Relaxed structures from a DFT study of a Si dangling bond (backed by three Si) near the interface of HfO2/SiO2 on Si(001)

They can include metastable forms and reference structures, such as a clean host or a free molecule. Learned potentials proposed many of the starting structures, and made any amorphous part.

A reaction's end (H6Hf33NO130Si122, net moment 1 μB), relaxed in HSE06:
292
Lattice="10.8885 0 0 0 10.8885 0 1.0762 -0.3654 37.9438" pbc="T T T"
O 2.838 2.741 0.187
O 8.244 8.181 0.202
Si 9.451 9.267 0.246
Si 4.039 3.839 0.286
Si 2.132 7.105 0.317
Si 1.592 1.721 0.423
Si 4.16 9.448 0.433
Si 7.179 6.994 0.488
Si 7.503 1.785 0.582
Si 9.139 3.611 0.603
H 10.71 6.688 0.601
Si 0.164 7.994 1.438
Si 2.804 0.04 1.628
Si 8.505 0.023 1.726
Si 5.661 2.764 1.668
Si 3.047 5.481 1.707
Si 0.083 2.783 1.828
Si 8.272 5.409 1.831
Si 5.636 8.213 1.767
Si 4.246 1.375 2.987
Si 1.54 4.188 3.042
Si 1.508 9.499 2.99
Si 4.338 6.818 3.136
Si 9.727 6.811 3.067
Si 7.039 9.591 3.06
Si 9.778 1.32 3.194
Si 6.897 4.102 3.167
Si 5.617 0.036 4.386
Si 8.336 2.718 4.443
Si 2.904 2.76 4.362
Si 0.2 5.497 4.446
Si 2.898 8.193 4.388
Si 8.375 8.195 4.418
Si 5.628 5.474 4.543
Si 0.247 10.841 4.48
Si 1.593 1.383 5.777
Si 6.966 1.375 5.782
Si 4.228 4.091 5.801
Si 9.721 4.098 5.778
Si 7.033 6.844 5.822
Si 1.553 6.854 5.785
Si 4.272 9.55 5.762
Si 9.726 9.526 5.809
Si 8.347 0.016 7.119
Si 5.62 2.742 7.133
Si 11.088 2.732 7.129
Si 2.892 5.481 7.136
Si 5.638 8.2 7.146
Si 2.94 0.031 7.151
Si 8.382 5.459 7.165
Si 11.083 8.174 7.162
Si 4.301 1.389 8.519
Si 9.702 1.375 8.479
Si 1.546 4.122 8.488
Si 6.984 4.092 8.493
Si 4.274 6.817 8.495
Si 9.732 6.82 8.534
Si 1.56 9.542 8.494
Si 7.013 9.557 8.502
Si 11.043 -0.012 9.823
Si 8.332 2.72 9.85
Si 2.942 2.794 9.83
Si 5.681 0.035 9.864
Si 5.634 5.455 9.856
Si 11.085 5.453 9.879
Si 2.936 8.193 9.855
Si 8.354 8.187 9.873
Si 1.55 1.389 11.064
Si 9.671 4.096 11.19
Si 1.571 6.831 11.212
Si 6.975 6.825 11.215
Si 4.343 9.545 11.194
Si 7.014 1.368 11.282
Si 4.304 4.114 11.265
Si 9.694 9.546 11.259
Si 2.956 0.097 12.392
Si 11.049 2.664 12.421
Si 5.663 2.739 12.649
Si 2.955 5.528 12.595
Si 8.326 5.473 12.566
Si 5.67 8.19 12.625
Si 11.096 8.184 12.57
Si 8.317 -0.031 12.687
Si 1.519 4.05 13.694
Si 1.659 9.615 13.734
Si 4.267 1.321 13.921
Si 9.775 1.331 13.915
Si 9.719 6.826 13.921
Si 7.001 4.131 14.016
Si 4.246 6.927 14.041
Si 6.995 9.486 14.145
Si 0.55 0.193 15.15
Si 2.612 2.529 15.053
Si 10.923 5.188 15.052
Si 8.714 2.973 15.172
Si 3.272 8.784 15.205
Si 5.086 10.407 15.22
Si 5.844 5.773 15.307
Si 8.234 7.854 15.457
O 1.553 1.404 15.582
O 9.827 4.092 15.645
O 7.051 6.777 15.749
H 0.819 5.809 16.139
O 3.034 3.341 16.393
O 8.167 2.199 16.501
H 5.36 -0.051 16.62
O 11.202 10.262 16.551
O 5.117 5.412 16.716
O 2.489 8.669 16.672
O 8.906 8.102 16.941
Si 1.286 9.379 17.524
Si 2.578 3.396 17.944
O 6.466 3.549 17.883
Si 7.856 2.728 17.999
O 10.038 5.934 17.985
O 1.061 4 18.07
Si 5.31 4.65 18.119
Si 9.789 7.521 18.186
O 11.224 8.264 18.205
O 9.215 3.497 18.473
O 2.66 1.914 18.554
O 3.82 4.217 18.617
Si 10.494 4.512 18.639
O 1.968 10.276 18.681
O 7.461 1.516 18.963
O 5.943 5.567 19.293
Si 2.066 0.775 19.516
O 9.019 7.763 19.619
O 0.563 1.278 19.889
O 6.668 10.087 19.97
Si 7.534 0.557 20.248
O 10.706 4.745 20.209
O 9.128 0.269 20.437
Si 6.382 5.194 20.81
O 2.935 0.608 20.859
Si 10.39 1.04 21.055
O 7.821 4.539 21.088
Si 9.2 7.996 21.218
Hf 6.001 8.808 21.296
O 5.276 4.172 21.441
O 6.378 6.669 21.502
O 7.076 1.217 21.638
O 10.364 8.951 21.605
O 3.252 5.774 21.673
Hf 9.713 4.473 21.829
O 10.034 2.424 21.896
O 4.159 8.241 21.883
O 7.856 8.569 22.035
O 9.314 6.583 22.061
O 1.563 7.719 22.149
O 2.852 3.164 22.179
Si 3.887 4.385 22.203
O 11.039 0.287 22.334
Si 3.021 7.203 22.375
O 5.419 10.27 22.576
Hf 3.14 1.05 22.778
Hf 0.701 9.246 23.128
O 11.28 4.816 23.151
Hf 7.581 6.645 23.327
O 2.596 9.972 23.276
Hf 6.583 0.86 23.528
O 4.896 1.95 23.574
O 1.585 1.831 23.72
O 6.475 5.021 23.827
O 3.842 4.617 23.855
O 8.858 4.878 23.944
Hf 10.439 1.554 23.954
O 8.41 1.998 24.004
O 3.353 7.226 24.045
O 5.886 7.619 24.05
Hf 4.447 9.206 24.125
Hf 1.846 3.84 24.182
Hf 10.429 6.04 24.733
O 11.467 7.834 24.657
O 10.641 10.621 24.732
O 8.735 7.45 24.782
O 6.223 10.167 24.893
Hf 7.504 3.619 25.023
Hf 5.049 5.927 24.997
O 3.714 0.342 25.056
O 11.008 3.075 25.264
O 6.58 1.687 25.528
O 1.38 5.493 25.46
Hf 4.542 2.198 25.709
O 2.718 3.014 25.893
O 5.589 4.015 25.931
Hf 2.161 7.325 26.012
O 3.713 8.785 26.023
O 6.713 6.266 26.33
O 3.76 6.037 26.512
O 8.611 9.78 26.522
O 9.788 5.997 26.609
Hf 6.824 -0.235 26.756
O 1.46 0.782 26.848
Hf 8.306 7.592 26.78
Hf 10.531 10.438 26.79
O 7.994 3.755 26.918
O 1.282 9.126 26.865
Hf 3.02 10.48 26.902
O 9.937 1.466 27.049
Hf 0.942 2.716 27.168
O 4.697 0.898 27.34
O 6.513 8.817 27.541
Hf 6.526 4.919 27.906
O 9.98 7.936 28.012
O 1.95 6.907 28.07
O 7.265 1.151 28.18
O 10.39 3.918 28.223
O 2.252 3.787 28.323
Hf 8.881 2.495 28.4
O 4.926 3.679 28.467
Hf 3.386 5.472 28.498
O 8.028 6.188 28.562
Hf 9.959 5.86 28.743
O 5.235 6.39 28.845
O 2.758 9.734 28.86
O 10.63 10.33 28.863
Hf 0.833 8.513 28.973
Hf 5.612 1.895 29.209
O 0.931 1.867 29.361
O 7.32 3.478 29.428
Hf 5.803 8.33 29.377
O 5.423 10.476 29.623
O 3.746 1.511 29.897
O 11.054 6.929 30.105
Hf 2.361 2.969 30.213
O 9.269 1.842 30.274
O 2.908 5.097 30.378
O 7.418 8.293 30.364
Hf 3.632 10.366 30.49
Hf 10.903 0.476 30.587
O 4.409 8.459 30.835
O 9.556 4.585 30.858
O 0.89 9.341 30.881
O 5.877 2.485 31.246
Hf 7.957 3.239 31.434
O 1.957 0.843 31.612
O 1.095 3.672 31.686
Si 7.72 8.42 31.944
O 3.535 3.382 32.065
Si 10.597 4.426 32.084
O 7.082 4.908 32.141
Hf 11.15 7.827 32.127
O 2.395 7.2 32.222
O 9.157 7.81 32.212
O 9.896 0.073 32.27
O 7.485 9.944 32.401
Si 4.851 2.588 32.511
Hf 2.52 5.174 32.459
O 11.265 5.791 32.631
O 3.261 9.825 32.622
O 7.838 1.702 32.662
O 6.471 7.588 32.683
O 4.279 1.107 32.87
O 4.709 5.94 32.928
Hf 4.059 7.942 32.899
Si 8.451 0.251 32.956
Si 2.783 0.44 32.972
Si 6.352 5.952 33.088
O 9.874 3.521 33.22
O 5.455 3.293 33.852
O 11.186 8.696 33.917
O 2.032 0.618 34.351
O 2.442 5.229 34.43
O 7.069 5.965 34.547
O 8.371 0.101 34.583
O 3.391 7.674 34.767
O 11.658 2.777 34.94
Si 10.106 3.487 34.971
O 9.527 5.026 35.089
O 3.559 2.433 35.344
O 9.212 7.545 35.271
Si 2.032 1.847 35.411
O 8.877 2.531 35.419
Si 5.166 2.756 35.374
Si 8.42 6.138 35.437
Si 2.442 6.51 35.403
Si 10.735 8.153 35.353
O 6.283 1.572 35.523
Si 7.896 1.259 35.597
O 11.803 6.984 35.728
O 5.444 3.764 36.632
O 10.809 9.226 36.604
O 1.883 1.239 36.913
H 11.763 3.85 36.905
O 2.913 5.968 36.869
N 10.754 3.925 36.955
H 10.6 4.928 36.991
O 7.882 5.997 36.973
O 8.153 0.738 37.102
H 5.922 9.713 37.221
O 4.219 7.927 37.812
